Relaxed structures from a DFT study of the etch step HF(g) → F (on 3 Ru) + H (on 3 Ru) (HF breaking its H-F bond) on bare Ru(0001)

They can include metastable forms and reference structures, such as a clean host or a free molecule. Learned potentials proposed many of the starting structures, and made any amorphous part.

A slab (FHRu64), relaxed in r2SCAN+rVV10 with the first 32 atoms held:
66
Lattice="10.788 0 0 -5.394 9.3427 0 0 0 22.5" pbc="T T F"
Ru 0 1.557 6
Ru 2.697 1.557 6
Ru 5.394 1.557 6
Ru 8.091 1.557 6
Ru -1.348 3.893 6
Ru 1.349 3.893 6
Ru 4.046 3.893 6
Ru 6.743 3.893 6
Ru -2.697 6.229 6
Ru 0 6.229 6
Ru 2.697 6.229 6
Ru 5.394 6.229 6
Ru -4.045 8.564 6
Ru -1.348 8.564 6
Ru 1.349 8.564 6
Ru 4.046 8.564 6
Ru 1.349 0.779 8.126
Ru 4.045 0.779 8.126
Ru 6.743 0.779 8.126
Ru 9.44 0.779 8.126
Ru 0 3.114 8.126
Ru 2.697 3.114 8.126
Ru 5.394 3.114 8.126
Ru 8.091 3.114 8.126
Ru -1.348 5.45 8.126
Ru 1.349 5.45 8.126
Ru 4.046 5.45 8.126
Ru 6.743 5.45 8.126
Ru -2.697 7.786 8.126
Ru 0 7.786 8.126
Ru 2.697 7.786 8.126
Ru 5.394 7.786 8.126
Ru -0.002 1.558 10.258
Ru 2.695 1.558 10.252
Ru 5.392 1.559 10.254
Ru 8.089 1.559 10.253
Ru -1.351 3.894 10.253
Ru 1.347 3.894 10.253
Ru 4.044 3.894 10.255
Ru 6.74 3.894 10.255
Ru -2.699 6.23 10.254
Ru -0.002 6.229 10.254
Ru 2.695 6.23 10.254
Ru 5.392 6.229 10.255
Ru -4.048 8.564 10.252
Ru -1.351 8.565 10.254
Ru 1.347 8.565 10.254
Ru 4.043 8.565 10.253
Ru 1.349 0.78 12.305
Ru 4.041 0.779 12.303
Ru 6.741 0.781 12.303
Ru 9.433 0.779 12.305
Ru -0.002 3.119 12.305
Ru 2.693 3.115 12.305
Ru 5.393 3.116 12.304
Ru 8.087 3.114 12.305
Ru 1.345 5.45 12.303
Ru -1.351 5.452 12.303
Ru 4.043 5.453 12.304
Ru 6.738 5.453 12.304
Ru -2.7 7.789 12.303
Ru -0.004 7.788 12.303
Ru 2.695 7.788 12.303
Ru 5.391 7.786 12.305
H 0.003 1.567 14.483
F 0.007 1.621 15.422

A slab (FHRu64), relaxed in r2SCAN+rVV10 with the first 32 atoms held:
66
Lattice="10.788 0 0 -5.394 9.3427 0 0 0 22.5" pbc="T T F"
Ru 0 1.557 6
Ru 2.697 1.557 6
Ru 5.394 1.557 6
Ru 8.091 1.557 6
Ru -1.348 3.893 6
Ru 1.349 3.893 6
Ru 4.046 3.893 6
Ru 6.743 3.893 6
Ru -2.697 6.229 6
Ru 0 6.229 6
Ru 2.697 6.229 6
Ru 5.394 6.229 6
Ru -4.045 8.564 6
Ru -1.348 8.564 6
Ru 1.349 8.564 6
Ru 4.046 8.564 6
Ru 1.349 0.779 8.126
Ru 4.045 0.779 8.126
Ru 6.743 0.779 8.126
Ru 9.44 0.779 8.126
Ru 0 3.114 8.126
Ru 2.697 3.114 8.126
Ru 5.394 3.114 8.126
Ru 8.091 3.114 8.126
Ru -1.348 5.45 8.126
Ru 1.349 5.45 8.126
Ru 4.046 5.45 8.126
Ru 6.743 5.45 8.126
Ru -2.697 7.786 8.126
Ru 0 7.786 8.126
Ru 2.697 7.786 8.126
Ru 5.394 7.786 8.126
Ru 2.695 6.229 10.248
Ru -0.002 1.555 10.256
Ru 2.694 1.558 10.251
Ru 5.392 1.557 10.253
Ru 8.09 1.559 10.251
Ru -1.352 3.894 10.26
Ru 1.347 3.894 10.26
Ru 4.041 3.893 10.256
Ru 6.742 3.894 10.256
Ru -2.699 6.229 10.251
Ru -0.002 6.228 10.25
Ru 5.393 6.23 10.251
Ru -4.048 8.568 10.256
Ru -1.35 8.566 10.253
Ru 1.346 8.566 10.253
Ru 4.043 8.567 10.256
Ru 1.352 0.766 12.301
Ru 4.039 0.783 12.305
Ru 6.742 0.783 12.304
Ru 9.43 0.766 12.3
Ru -0.005 3.113 12.324
Ru 2.709 3.119 12.301
Ru 5.39 3.114 12.303
Ru 8.071 3.117 12.301
Ru -1.353 5.467 12.301
Ru 1.35 5.468 12.3
Ru 4.038 5.451 12.303
Ru 6.742 5.451 12.303
Ru -2.698 7.787 12.303
Ru -0.003 7.778 12.306
Ru 2.691 7.785 12.303
Ru 5.391 7.79 12.303
H 0.184 4.214 14.656
F 0.002 3.298 14.763
